Relaxed structures from a DFT study of interstitial S inside the layer in free-standing monolayer WS2 (2H) under 2% biaxial tension

They can include metastable forms and reference structures, such as a clean host or a free molecule. Learned potentials proposed many of the starting structures, and made any amorphous part.

A slab (S73W36, charge -1, net moment 1 μB), relaxed in HSE06:
109
Lattice="19.3326 0 0 -9.6663 16.7425 0 0 0 19" pbc="T T F"
S 3.215 1.891 7.431
S 6.439 1.854 7.421
S 9.666 1.851 7.415
S 12.891 1.856 7.421
S 16.115 1.892 7.43
S -1.608 4.692 7.427
S 1.607 4.691 7.426
S 4.821 4.674 7.412
S 8.048 4.651 7.406
S 11.283 4.651 7.406
S 14.512 4.675 7.41
S 6.424 7.46 7.448
S 9.667 7.451 7.448
S 12.909 7.46 7.445
S 0 1.881 7.463
S -3.224 7.49 7.453
S -0.001 7.491 7.45
S 3.222 7.49 7.453
S -4.878 10.29 7.542
S -1.626 10.274 7.486
S 1.623 10.273 7.487
S 4.876 10.288 7.541
S -3.252 13.038 7.515
S -0.001 13.039 7.485
S 3.249 13.039 7.515
S -4.843 15.798 7.491
S -1.618 15.807 7.457
S 1.615 15.806 7.456
S 4.843 15.8 7.491
S 8.063 15.829 7.55
S 8.084 10.265 7.615
S 11.25 10.265 7.613
S -6.508 13.048 7.621
S 6.505 13.047 7.621
S -8.066 15.824 7.551
S 9.665 12.982 7.916
W 8.054 2.794 8.943
W 11.277 2.794 8.943
W 14.494 2.822 8.95
W 6.434 5.576 8.95
W 9.665 5.562 8.947
W 12.898 5.576 8.949
W 6.448 0.018 8.987
W 9.666 0.01 8.975
W 12.882 0.018 8.987
W 3.244 0.075 9.008
W 16.087 0.079 9.007
W -1.617 2.843 8.972
W 1.615 2.844 8.972
W 4.837 2.82 8.95
W -3.222 5.61 8.962
W 0 5.62 8.968
W 3.22 5.609 8.962
W 8.032 8.312 9.013
W 11.304 8.311 9.012
W -4.829 8.38 9.012
W -1.611 8.4 8.998
W 1.609 8.399 8.998
W 4.827 8.382 9.012
W -3.223 11.183 9.048
W -0.002 11.184 9.02
W 3.222 11.182 9.047
W -1.614 13.97 9.019
W 1.611 13.971 9.019
W -0.001 0.078 9.058
W 6.453 11.165 9.144
W 12.876 11.168 9.145
W -4.835 13.972 9.078
W 4.834 13.973 9.077
W -8.004 14.096 9.218
W 8.001 14.102 9.216
W 9.67 10.984 9.303
S 3.242 1.948 10.512
S 6.449 1.893 10.493
S 9.666 1.882 10.487
S 12.881 1.895 10.492
S 16.088 1.949 10.512
S 0 1.968 10.534
S 8.051 4.64 10.478
S 11.28 4.64 10.478
S -1.614 4.697 10.502
S 1.613 4.696 10.503
S 4.832 4.665 10.489
S 14.501 4.667 10.489
S -3.213 7.443 10.526
S 3.21 7.444 10.526
S 6.415 7.381 10.526
S 9.668 7.364 10.522
S 12.917 7.38 10.527
S 0 7.46 10.523
S -1.606 15.848 10.528
S 1.603 15.847 10.528
S -4.797 10.213 10.6
S -1.602 10.241 10.558
S 1.599 10.24 10.557
S 4.796 10.212 10.6
S -3.199 13.045 10.584
S -0.001 13.046 10.553
S 3.197 13.046 10.582
S -4.811 15.877 10.556
S 4.811 15.879 10.554
S -7.974 16.037 10.623
S 7.973 16.042 10.622
S 7.951 10.02 10.651
S 11.383 10.017 10.652
S -6.406 13.056 10.68
S 6.405 13.055 10.675
S 9.663 13.88 11.015
S 9.666 11.977 11.594

A slab (S73W36, charge -1, net moment 1 μB), relaxed in HSE06:
109
Lattice="19.3326 0 0 -9.6663 16.7425 0 0 0 19" pbc="T T F"
S 6.434 1.854 7.818
S 9.663 1.855 7.785
S 12.893 1.853 7.819
S 4.816 4.664 7.818
S 8.047 4.653 7.787
S 11.28 4.653 7.787
S 14.51 4.664 7.819
S -3.213 7.447 7.84
S 3.207 7.447 7.84
S 6.423 7.446 7.819
S 12.903 7.446 7.82
S 9.663 7.451 7.82
S -0.003 13.008 7.838
S -1.608 15.792 7.815
S 1.603 15.792 7.816
S 3.197 1.877 7.914
S 16.131 1.875 7.915
S -1.605 4.64 7.893
S 1.6 4.641 7.892
S -0.003 7.439 7.852
S -4.84 10.246 7.892
S -1.616 10.232 7.851
S 1.61 10.232 7.85
S 4.833 10.246 7.891
S 8.024 10.243 7.915
S 11.3 10.244 7.916
S -3.237 13.016 7.889
S 3.232 13.016 7.889
S -4.829 15.78 7.91
S 4.823 15.78 7.909
S -0.003 1.86 7.989
S -6.453 13.025 7.993
S 6.45 13.026 7.994
S -8.063 15.813 8.237
S 8.061 15.812 8.241
S 9.665 13.042 8.252
W 9.663 0.001 9.337
W 8.061 2.794 9.324
W 11.265 2.794 9.324
W 6.442 5.579 9.339
W 9.663 5.57 9.325
W 12.884 5.579 9.339
W 4.855 2.83 9.374
W 14.471 2.829 9.374
W -3.233 5.599 9.382
W -0.003 5.607 9.413
W 3.228 5.599 9.381
W 8.029 8.331 9.374
W 11.296 8.331 9.375
W -4.824 8.356 9.382
W -1.609 8.375 9.384
W 1.604 8.375 9.384
W 4.818 8.355 9.381
W -3.202 11.147 9.412
W 3.195 11.147 9.412
W -0.003 11.154 9.383
W -1.593 13.95 9.38
W 1.587 13.949 9.38
W -3.176 16.739 9.373
W 3.171 16.739 9.373
W 3.377 0.083 9.498
W 15.949 0.08 9.499
W -1.61 2.84 9.492
W 1.606 2.84 9.492
W 9.661 10.99 9.502
W -6.4 11.139 9.491
W 6.395 11.138 9.491
W -4.791 13.926 9.49
W 4.784 13.926 9.49
W 0.002 0.263 9.769
W -7.823 13.836 9.771
W 7.821 13.833 9.772
S 9.666 14.891 10.631
S 6.487 1.883 10.884
S 9.663 1.871 10.86
S 12.84 1.882 10.884
S 8.062 4.643 10.861
S 11.265 4.643 10.861
S 4.861 4.681 10.901
S 14.466 4.681 10.901
S -3.22 7.444 10.918
S 3.214 7.444 10.918
S 6.43 7.399 10.901
S 9.663 7.39 10.886
S 12.896 7.399 10.901
S -0.003 7.467 10.932
S -1.593 10.219 10.932
S 1.587 10.219 10.932
S -0.003 13.017 10.917
S -1.571 15.821 10.9
S 1.565 15.821 10.9
S 3.315 1.972 10.984
S 16.013 1.971 10.983
S -1.64 4.734 10.961
S 1.635 4.735 10.96
S 7.999 10.091 10.984
S 11.325 10.093 10.983
S -4.775 10.169 10.961
S 4.769 10.169 10.961
S -3.136 13.001 10.96
S 3.131 13 10.96
S -4.684 15.836 10.986
S 4.678 15.835 10.987
S -0.002 2.121 11.176
S 9.662 12.569 11.215
S -6.219 12.895 11.176
S 6.214 12.893 11.176
S -7.657 16.04 11.21
S 7.652 16.038 11.211

A slab (S73W36, charge -2), relaxed in HSE06:
109
Lattice="19.3326 0 0 -9.6663 16.7425 0 0 0 19" pbc="T T F"
S -7.339 15.399 7.576
S -0.154 2.094 7.896
S -1.677 4.802 7.936
S -3.079 12.939 7.939
S 4.669 15.794 7.936
S 7.776 15.829 7.897
S 3.117 1.738 8.033
S 6.42 1.849 7.968
S 9.633 1.869 7.966
S 12.822 1.887 7.965
S 16.015 1.915 7.999
S 4.798 4.606 7.973
S 1.577 4.681 7.968
S 8.022 4.658 7.967
S 11.232 4.677 7.966
S 14.443 4.695 7.965
S 3.229 7.431 7.966
S 6.438 7.444 7.968
S -3.225 7.475 7.955
S 0.014 7.467 7.955
S 9.643 7.466 7.967
S 12.864 7.465 7.966
S -4.759 10.179 7.952
S -1.552 10.204 7.954
S 1.64 10.215 7.957
S 4.845 10.23 7.966
S 8.076 10.284 7.973
S 11.275 10.258 7.968
S -6.23 12.861 7.968
S 0.053 12.985 7.954
S 3.206 12.997 7.955
S 6.401 13.036 7.968
S 9.72 13.174 8.033
S -4.587 15.707 7.968
S -1.529 15.774 7.952
S 1.58 15.798 7.955
W 12.799 0.006 9.502
W 18.62 0.412 9.498
W 4.783 2.737 9.501
W 1.452 2.841 9.501
W 8.023 2.794 9.502
W 11.225 2.814 9.502
W 14.415 2.839 9.501
W -1.702 3.013 9.501
W -0.034 5.643 9.502
W 3.206 5.573 9.502
W 6.413 5.574 9.502
W 9.628 5.603 9.502
W 12.842 5.614 9.502
W 16.061 5.655 9.502
W -4.821 8.365 9.502
W -1.591 8.375 9.502
W 1.625 8.371 9.502
W 4.834 8.37 9.502
W 8.046 8.402 9.502
W 11.258 8.397 9.502
W -6.354 11.059 9.502
W -3.14 11.111 9.502
W 0.044 11.136 9.502
W 3.229 11.149 9.502
W 6.443 11.18 9.502
W 9.687 11.231 9.501
W -4.628 13.834 9.502
W -7.742 13.9 9.501
W -1.526 13.906 9.502
W 1.617 13.933 9.502
W 4.762 13.95 9.502
W 7.931 14.064 9.501
S -8.554 16.1 9.495
W -6.243 16.498 9.501
W -3.088 16.716 9.502
W 0.011 16.735 9.502
W 6.206 16.71 9.501
S 3.117 1.737 10.969
S 6.42 1.85 11.036
S 9.633 1.87 11.038
S 12.822 1.887 11.038
S 16.016 1.915 11.004
S 4.798 4.606 11.03
S 1.577 4.679 11.035
S 8.022 4.658 11.036
S 11.232 4.677 11.037
S 14.443 4.695 11.038
S 3.229 7.431 11.038
S 6.438 7.444 11.036
S -3.225 7.475 11.05
S 0.014 7.467 11.049
S 9.643 7.466 11.036
S 12.864 7.465 11.038
S 1.64 10.214 11.047
S 4.845 10.23 11.038
S 8.077 10.284 11.03
S 11.274 10.258 11.036
S -6.231 12.862 11.035
S 3.207 12.997 11.049
S 6.402 13.037 11.035
S 9.72 13.175 10.969
S -4.588 15.708 11.036
S 1.58 15.798 11.05
S -0.154 2.09 11.103
S -1.677 4.801 11.068
S -4.76 10.179 11.052
S -1.552 10.204 11.051
S -3.079 12.94 11.066
S 0.053 12.985 11.051
S -1.529 15.775 11.052
S 4.67 15.794 11.068
S 7.779 15.831 11.103
S -7.341 15.4 11.424

A slab (S73W36, charge +2), relaxed in rev-vdW-DF2:
109
Lattice="19.4202 0 0 -9.7101 16.8184 0 0 0 19" pbc="T T F"
S 3.259 1.91 7.946
S 6.488 1.877 7.946
S 9.71 1.874 7.942
S 12.933 1.877 7.946
S 16.161 1.91 7.946
S 0 2.044 7.868
S -1.633 4.722 7.943
S 1.633 4.722 7.943
S 4.867 4.684 7.942
S 8.096 4.669 7.942
S 11.324 4.669 7.942
S 14.554 4.684 7.941
S -3.232 7.478 7.94
S 0 7.488 7.94
S 3.232 7.478 7.94
S 6.469 7.459 7.941
S 9.71 7.458 7.946
S 12.952 7.459 7.941
S -4.819 10.24 7.942
S 4.819 10.24 7.942
S 8.067 10.238 7.946
S 11.353 10.238 7.946
S -1.607 10.271 7.94
S 1.607 10.271 7.94
S -6.321 12.993 7.866
S 6.321 12.993 7.867
S 9.71 12.954 7.937
S -3.186 13.068 7.942
S 0 13.075 7.94
S 3.186 13.068 7.942
S -7.983 15.948 7.937
S -4.808 15.883 7.946
S -1.602 15.888 7.941
S 1.602 15.888 7.941
S 4.808 15.883 7.946
S 7.983 15.947 7.936
W 3.32 0.048 9.5
W 6.502 0.004 9.5
W 9.71 0.008 9.501
W 12.918 0.005 9.5
W 16.101 0.048 9.5
W 0 0.348 9.5
W 4.873 2.826 9.501
W 8.1 2.808 9.501
W 11.32 2.808 9.501
W 14.547 2.826 9.501
W -1.621 2.868 9.501
W 1.621 2.867 9.501
W 0 5.636 9.501
W 3.251 5.625 9.501
W 6.481 5.602 9.501
W 9.71 5.597 9.501
W 12.94 5.602 9.501
W 16.169 5.625 9.501
W -1.615 8.411 9.501
W 1.615 8.411 9.501
W 4.846 8.387 9.501
W 8.081 8.382 9.501
W 11.339 8.382 9.5
W 14.575 8.387 9.501
W 9.71 11.117 9.5
W -6.419 11.178 9.5
W -3.211 11.197 9.501
W 0 11.209 9.501
W 3.211 11.198 9.501
W 6.419 11.178 9.5
W -7.791 13.841 9.499
W 7.791 13.842 9.499
W -4.798 13.986 9.5
W -1.595 14.018 9.501
W 1.594 14.018 9.501
W 4.798 13.986 9.5
S 9.71 14.95 9.5
S 3.259 1.909 11.055
S 6.487 1.877 11.056
S 9.71 1.874 11.06
S 12.933 1.877 11.056
S 16.161 1.909 11.055
S 0 2.044 11.134
S -1.633 4.722 11.059
S 1.633 4.722 11.059
S 4.867 4.684 11.061
S 8.096 4.669 11.06
S 11.324 4.669 11.06
S 14.554 4.684 11.06
S -3.232 7.478 11.062
S 0 7.488 11.062
S 3.232 7.478 11.062
S 6.469 7.459 11.06
S 9.71 7.459 11.056
S 12.951 7.459 11.06
S -4.819 10.241 11.059
S 4.819 10.241 11.059
S 8.068 10.238 11.054
S 11.353 10.238 11.054
S -1.607 10.271 11.062
S 1.607 10.271 11.062
S -6.322 12.994 11.132
S 6.322 12.994 11.133
S 9.71 12.955 11.063
S -3.187 13.069 11.059
S 0 13.075 11.062
S 3.187 13.069 11.059
S -7.982 15.947 11.063
S -4.809 15.883 11.054
S -1.602 15.888 11.06
S 1.602 15.888 11.06
S 4.809 15.883 11.054
S 7.981 15.947 11.063

A slab (S73W36, charge +1, net moment 1 μB), relaxed in rev-vdW-DF2:
109
Lattice="19.4202 0 0 -9.7101 16.8184 0 0 0 19" pbc="T T F"
S 6.477 1.871 7.835
S 9.712 1.872 7.814
S 12.948 1.871 7.835
S 4.858 4.681 7.827
S 8.095 4.672 7.815
S 11.329 4.672 7.814
S 14.566 4.681 7.827
S -3.229 7.48 7.827
S 0.002 7.48 7.83
S 3.233 7.48 7.827
S 6.469 7.471 7.827
S 9.712 7.475 7.835
S 12.955 7.471 7.827
S -1.612 10.277 7.83
S 1.617 10.277 7.83
S 0.002 13.076 7.827
S -1.608 15.882 7.827
S 1.613 15.882 7.827
S 0.002 1.943 7.883
S 3.237 1.889 7.892
S 16.187 1.889 7.892
S -1.619 4.69 7.858
S 1.624 4.69 7.858
S -4.84 10.268 7.858
S 4.845 10.268 7.858
S 8.077 10.271 7.892
S 11.348 10.271 7.892
S -6.407 13.046 7.883
S 6.413 13.046 7.883
S -3.218 13.077 7.858
S 3.223 13.077 7.858
S -4.837 15.874 7.892
S 4.842 15.874 7.892
S 9.713 13.045 8.079
S -8.057 15.904 8.078
S 8.062 15.904 8.078
W 6.514 0.005 9.4
W 9.712 0.007 9.377
W 12.911 0.005 9.4
W 4.879 2.836 9.4
W 8.102 2.809 9.373
W 11.322 2.809 9.373
W 14.545 2.835 9.4
W -3.246 5.628 9.391
W 0.002 5.637 9.405
W 3.251 5.628 9.392
W 6.481 5.605 9.377
W 9.712 5.598 9.373
W 12.944 5.605 9.377
W -4.841 8.39 9.391
W -1.612 8.413 9.386
W 1.616 8.413 9.387
W 4.846 8.39 9.392
W 8.078 8.376 9.4
W 11.347 8.376 9.4
W -3.209 11.199 9.405
W 0.002 11.209 9.386
W 3.214 11.199 9.405
W -1.592 14.017 9.391
W 1.597 14.017 9.391
W 3.348 0.064 9.483
W 16.077 0.064 9.483
W -1.617 2.866 9.457
W 1.621 2.866 9.457
W 9.713 11.088 9.484
W -6.417 11.182 9.457
W 6.422 11.182 9.457
W -4.798 13.986 9.457
W 4.803 13.986 9.457
W 0.002 0.316 9.612
W -7.816 13.859 9.612
W 7.821 13.86 9.612
S 9.713 14.951 10.131
S 6.506 1.888 10.943
S 9.712 1.878 10.93
S 12.919 1.888 10.943
S 4.876 4.699 10.947
S 8.1 4.669 10.93
S 11.324 4.669 10.93
S 14.548 4.699 10.947
S 6.462 7.447 10.947
S 9.712 7.441 10.943
S 12.962 7.447 10.947
S -3.226 7.481 10.948
S 3.231 7.481 10.948
S 0.002 13.073 10.948
S -1.584 15.889 10.947
S 1.588 15.889 10.947
S 3.296 1.962 10.998
S 16.128 1.961 10.997
S -1.636 4.75 10.972
S 1.64 4.75 10.972
S 0.002 7.498 10.951
S -4.795 10.223 10.972
S 4.8 10.224 10.972
S 8.043 10.184 10.998
S 11.381 10.184 10.998
S -1.597 10.268 10.951
S 1.602 10.268 10.951
S -3.157 13.061 10.972
S 3.162 13.061 10.972
S -4.745 15.889 10.998
S 4.75 15.89 10.997
S 0.002 2.111 11.13
S -6.262 12.962 11.13
S 6.267 12.962 11.13
S 9.713 12.741 11.186
S -7.793 16.056 11.185
S 7.799 16.056 11.185

A slab (S73W36), relaxed in rev-vdW-DF2:
109
Lattice="19.4202 0 0 -9.7101 16.8184 0 0 0 19" pbc="T T F"
S 6.466 1.864 7.791
S 9.71 1.864 7.759
S 12.955 1.864 7.791
S 4.842 4.685 7.79
S 8.088 4.674 7.759
S 11.333 4.674 7.759
S 14.579 4.685 7.789
S -3.225 7.482 7.808
S 0 7.472 7.82
S 3.225 7.482 7.808
S 6.456 7.48 7.79
S 9.71 7.484 7.791
S 12.965 7.48 7.79
S -1.621 10.279 7.82
S 1.621 10.279 7.82
S 0 13.067 7.808
S -1.614 15.866 7.789
S 1.614 15.866 7.789
S 3.213 1.884 7.887
S 16.208 1.883 7.888
S -1.609 4.663 7.86
S 1.609 4.663 7.86
S -4.859 10.291 7.861
S 4.858 10.291 7.86
S 8.067 10.291 7.888
S 11.353 10.291 7.888
S -3.25 13.077 7.86
S 3.25 13.077 7.86
S -4.854 15.856 7.888
S 4.855 15.856 7.887
S 0 1.862 7.962
S -6.48 13.084 7.962
S 6.48 13.085 7.962
S 9.71 13.095 8.22
S -8.104 15.877 8.219
S 8.105 15.877 8.22
W 9.71 0.003 9.329
W 8.101 2.808 9.316
W 11.32 2.808 9.316
W 6.476 5.605 9.329
W 9.71 5.596 9.316
W 12.945 5.605 9.329
W 6.521 0.002 9.365
W 12.9 0.002 9.365
W 4.88 2.843 9.365
W 14.54 2.843 9.365
W -3.245 5.626 9.37
W 0 5.633 9.401
W 3.245 5.627 9.37
W -4.842 8.392 9.37
W -1.613 8.412 9.372
W 1.613 8.412 9.372
W 4.842 8.392 9.37
W 8.07 8.367 9.365
W 11.35 8.367 9.365
W -3.214 11.199 9.401
W 0 11.207 9.372
W 3.214 11.199 9.401
W -1.597 14.013 9.37
W 1.597 14.013 9.37
W 3.382 0.084 9.497
W 16.038 0.084 9.497
W -1.617 2.856 9.481
W 1.617 2.856 9.481
W 9.71 11.044 9.497
W -6.427 11.187 9.481
W 6.427 11.187 9.481
W -4.81 13.987 9.481
W 4.81 13.988 9.481
W 0 0.269 9.761
W -7.859 13.881 9.761
W 7.859 13.881 9.761
S 9.71 14.95 10.633
S 6.518 1.894 10.896
S 9.71 1.88 10.872
S 12.903 1.894 10.896
S 4.885 4.704 10.91
S 8.102 4.666 10.872
S 11.319 4.666 10.872
S 14.536 4.704 10.91
S 6.46 7.433 10.911
S 9.71 7.424 10.897
S 12.96 7.433 10.911
S -3.231 7.478 10.927
S 0 7.5 10.939
S 3.231 7.478 10.927
S -1.597 10.266 10.939
S 1.597 10.266 10.939
S 0 13.074 10.927
S -1.575 15.894 10.91
S 1.576 15.894 10.91
S 3.331 1.988 10.995
S 16.089 1.988 10.995
S -1.644 4.759 10.969
S 1.644 4.759 10.969
S 8.036 10.136 10.995
S 11.385 10.136 10.996
S -4.793 10.212 10.97
S 4.792 10.212 10.969
S -3.149 13.06 10.969
S 3.149 13.06 10.969
S -4.704 15.907 10.995
S 4.704 15.906 10.995
S 0 2.132 11.186
S 9.71 12.609 11.241
S -6.245 12.95 11.186
S 6.245 12.949 11.186
S -7.683 16.119 11.241
S 7.684 16.12 11.241

A slab (S73W36, charge -1, net moment 1 μB), relaxed in rev-vdW-DF2:
109
Lattice="19.4202 0 0 -9.7101 16.8184 0 0 0 19" pbc="T T F"
S -7.452 15.515 7.563
S 6.466 1.861 7.945
S 9.694 1.874 7.947
S 12.912 1.882 7.949
S -0.092 2.123 7.888
S 1.607 4.737 7.945
S 8.077 4.675 7.949
S 11.306 4.684 7.949
S 14.536 4.696 7.949
S -1.664 4.842 7.904
S -3.241 7.515 7.938
S 0.014 7.518 7.937
S 3.249 7.478 7.946
S 6.477 7.473 7.948
S 9.7 7.486 7.949
S 12.934 7.486 7.947
S -4.798 10.239 7.935
S -1.577 10.265 7.936
S 1.636 10.268 7.938
S 4.859 10.266 7.945
S 11.331 10.288 7.945
S -3.129 13.019 7.923
S 3.206 13.048 7.937
S 0.032 13.052 7.936
S 6.412 13.058 7.945
S 4.685 15.838 7.904
S 7.827 15.836 7.888
S -1.556 15.854 7.935
S 1.581 15.868 7.937
S 3.158 1.79 8.002
S 16.152 1.887 7.998
S 4.84 4.638 7.956
S 8.113 10.308 7.956
S -6.308 12.948 7.953
S 9.739 13.188 8.002
S -4.657 15.807 7.953
W 18.602 0.472 9.502
W 4.83 2.758 9.501
W 8.076 2.804 9.501
W 11.302 2.813 9.501
W 14.524 2.827 9.501
W 1.542 2.898 9.501
W -1.658 3.07 9.501
W 3.236 5.616 9.501
W 6.461 5.6 9.501
W 9.692 5.616 9.501
W 12.924 5.624 9.501
W -3.27 5.679 9.501
W -0.023 5.684 9.501
W -4.847 8.408 9.501
W -1.605 8.425 9.501
W 1.633 8.42 9.501
W 4.863 8.405 9.501
W 8.09 8.423 9.501
W 11.32 8.422 9.501
W -6.406 11.122 9.501
W -3.177 11.179 9.501
W 0.029 11.196 9.501
W 3.235 11.194 9.501
W 6.464 11.208 9.501
W 9.737 11.256 9.501
W -4.694 13.922 9.5
W -7.842 13.986 9.5
W -1.559 13.98 9.501
W 1.611 13.996 9.501
W 4.776 13.997 9.501
W 7.971 14.034 9.501
S -8.677 16.222 9.501
W -6.323 16.617 9.5
W 6.223 16.719 9.501
W -3.125 16.805 9.501
W 0.005 16.812 9.501
W 3.157 16.811 9.501
S 3.158 1.79 10.999
S 16.151 1.887 11.005
S 4.84 4.638 11.046
S 8.113 10.308 11.046
S -6.308 12.949 11.048
S 9.74 13.188 10.999
S -4.658 15.807 11.048
S 6.466 1.861 11.056
S 9.694 1.874 11.054
S 12.911 1.882 11.053
S -0.091 2.123 11.115
S 1.607 4.737 11.058
S 8.077 4.675 11.053
S 11.306 4.684 11.052
S 14.536 4.696 11.054
S -1.664 4.842 11.099
S -3.241 7.516 11.064
S 0.014 7.518 11.065
S 3.249 7.478 11.056
S 6.477 7.473 11.054
S 9.7 7.486 11.053
S 12.934 7.486 11.054
S -4.798 10.239 11.066
S -1.577 10.265 11.065
S 1.636 10.268 11.064
S 4.859 10.266 11.056
S 11.331 10.288 11.056
S -3.129 13.019 11.078
S 3.206 13.048 11.065
S 0.031 13.052 11.065
S 6.412 13.058 11.058
S 4.685 15.838 11.098
S 7.826 15.836 11.115
S -1.557 15.854 11.066
S 1.581 15.868 11.064
S -7.452 15.515 11.437

A slab (S73W36, charge -2), relaxed in r2SCAN+rVV10:
109
Lattice="19.4003 0 0 -9.7001 16.8011 0 0 0 19" pbc="T T F"
S -7.382 15.463 7.557
S -0.137 2.094 7.892
S -1.678 4.813 7.929
S -3.234 7.5 7.949
S 0.016 7.492 7.95
S -4.777 10.216 7.945
S -1.559 10.241 7.948
S -3.097 12.989 7.934
S 0.051 13.031 7.948
S 3.219 13.042 7.95
S -1.536 15.83 7.945
S 4.693 15.847 7.929
S 1.588 15.852 7.949
S 7.818 15.873 7.892
S 3.138 1.75 8.023
S 6.447 1.855 7.961
S 9.672 1.874 7.96
S 12.874 1.89 7.96
S 16.08 1.917 7.991
S 4.819 4.623 7.967
S 1.59 4.7 7.96
S 8.054 4.672 7.962
S 11.277 4.69 7.961
S 14.5 4.707 7.96
S 3.243 7.459 7.959
S 6.464 7.469 7.962
S 9.681 7.49 7.962
S 12.913 7.488 7.96
S 1.646 10.251 7.951
S 4.862 10.264 7.959
S 8.106 10.316 7.967
S 11.317 10.29 7.961
S -6.264 12.912 7.963
S 6.425 13.075 7.96
S 9.754 13.208 8.023
S -4.614 15.77 7.963
W 12.85 0.002 9.501
W 18.673 0.42 9.5
W 4.806 2.748 9.5
W 8.056 2.801 9.501
W 11.271 2.82 9.501
W 14.476 2.843 9.501
W 1.473 2.858 9.5
W -1.698 3.021 9.5
W 3.22 5.594 9.5
W 6.439 5.593 9.5
W 9.667 5.619 9.501
W 12.893 5.63 9.501
W -0.03 5.659 9.5
W 16.123 5.672 9.501
W -4.836 8.394 9.501
W -1.596 8.404 9.5
W 1.633 8.401 9.5
W 4.854 8.399 9.5
W 8.076 8.428 9.5
W 11.302 8.424 9.501
W -6.377 11.098 9.5
W -3.154 11.152 9.501
W 0.043 11.176 9.5
W 3.241 11.187 9.5
W 6.465 11.215 9.5
W 9.724 11.264 9.5
W -4.654 13.888 9.5
W -7.782 13.959 9.5
W -1.535 13.956 9.501
W 1.623 13.981 9.501
W 4.784 13.997 9.5
W 7.962 14.097 9.5
S -8.599 16.166 9.5
W -6.28 16.561 9.5
W -3.1 16.775 9.5
W 0.012 16.792 9.501
W 6.235 16.761 9.5
S 3.138 1.75 10.978
S 6.447 1.855 11.04
S 9.671 1.874 11.042
S 12.874 1.89 11.041
S 16.08 1.917 11.01
S 4.819 4.623 11.033
S 1.59 4.7 11.04
S 8.054 4.672 11.039
S 11.277 4.69 11.04
S 14.501 4.707 11.041
S 3.243 7.459 11.041
S 6.464 7.469 11.039
S 9.681 7.49 11.039
S 12.913 7.488 11.042
S 1.646 10.251 11.05
S 4.862 10.264 11.041
S 8.106 10.316 11.033
S 11.317 10.29 11.04
S -6.264 12.912 11.038
S 6.425 13.075 11.04
S 9.754 13.208 10.978
S -4.614 15.77 11.038
S -0.137 2.093 11.108
S -1.677 4.813 11.072
S -3.234 7.5 11.052
S 0.016 7.492 11.051
S -4.777 10.216 11.056
S -1.559 10.241 11.053
S -3.097 12.989 11.067
S 0.051 13.031 11.053
S 3.22 13.042 11.051
S -1.536 15.83 11.056
S 4.693 15.847 11.072
S 1.588 15.852 11.052
S 7.819 15.873 11.108
S -7.383 15.463 11.443

A slab (S73W36, charge -2), relaxed in rev-vdW-DF2:
109
Lattice="19.4202 0 0 -9.7101 16.8184 0 0 0 19" pbc="T T F"
S -7.386 15.476 7.541
S 6.453 1.856 7.95
S 9.681 1.875 7.948
S 12.887 1.89 7.948
S -0.14 2.102 7.878
S 1.59 4.705 7.949
S 11.289 4.694 7.949
S 14.517 4.713 7.948
S -1.68 4.824 7.914
S -3.237 7.511 7.936
S 0.015 7.502 7.937
S 3.245 7.467 7.948
S 6.47 7.477 7.95
S 12.927 7.497 7.948
S -4.78 10.228 7.932
S -1.561 10.253 7.936
S 1.647 10.262 7.939
S 4.867 10.275 7.948
S 11.33 10.301 7.949
S -6.269 12.925 7.95
S -3.1 13.002 7.921
S 0.05 13.044 7.936
S 3.221 13.054 7.937
S 6.431 13.089 7.949
S -4.618 15.785 7.95
S -1.538 15.844 7.932
S 1.587 15.867 7.936
S 4.692 15.861 7.914
S 7.82 15.889 7.878
S 3.14 1.749 8.013
S 16.099 1.918 7.983
S 4.824 4.628 7.956
S 8.063 4.677 7.95
S 9.691 7.497 7.95
S 8.114 10.327 7.956
S 9.765 13.224 8.013
W 12.86 0 9.501
W 18.678 0.428 9.5
W 4.811 2.75 9.5
W 8.064 2.804 9.501
W 11.283 2.822 9.501
W 14.491 2.846 9.501
W 1.475 2.859 9.5
W -1.701 3.034 9.5
W 3.223 5.601 9.5
W 6.446 5.599 9.5
W 9.677 5.625 9.501
W 12.908 5.636 9.501
W -3.28 5.681 9.501
W -0.031 5.667 9.5
W -4.84 8.405 9.501
W -1.598 8.414 9.501
W 1.634 8.411 9.5
W 4.858 8.408 9.5
W 8.084 8.437 9.5
W 11.314 8.433 9.501
W -6.383 11.108 9.5
W -3.158 11.164 9.501
W 0.043 11.188 9.501
W 3.243 11.198 9.5
W 6.471 11.228 9.5
W 9.734 11.277 9.5
W -4.66 13.903 9.5
W -7.791 13.97 9.5
W -1.537 13.971 9.501
W 1.624 13.996 9.501
W 4.787 14.012 9.5
W 7.972 14.112 9.5
S -8.614 16.186 9.5
W -6.283 16.581 9.5
W -3.102 16.792 9.5
W 0.011 16.808 9.501
W 6.232 16.775 9.5
S 3.14 1.749 10.988
S 16.099 1.918 11.018
S 4.824 4.628 11.045
S 8.114 10.327 11.045
S 9.765 13.225 10.987
S 6.453 1.856 11.051
S 9.681 1.875 11.053
S 12.887 1.89 11.053
S -0.14 2.101 11.122
S 1.59 4.705 11.052
S 8.062 4.677 11.051
S 11.289 4.694 11.052
S 14.517 4.713 11.053
S -1.679 4.824 11.087
S -3.237 7.511 11.065
S 0.016 7.502 11.064
S 3.245 7.467 11.053
S 6.47 7.477 11.051
S 9.691 7.498 11.051
S 12.927 7.497 11.053
S -4.781 10.228 11.069
S -1.561 10.253 11.065
S 1.647 10.262 11.062
S 4.867 10.275 11.053
S 11.329 10.302 11.051
S -6.27 12.925 11.051
S -3.101 13.002 11.08
S 0.05 13.044 11.065
S 3.221 13.054 11.064
S 6.431 13.089 11.052
S -4.618 15.785 11.051
S -1.538 15.844 11.069
S 1.587 15.867 11.065
S 4.692 15.861 11.087
S 7.82 15.889 11.122
S -7.386 15.477 11.459
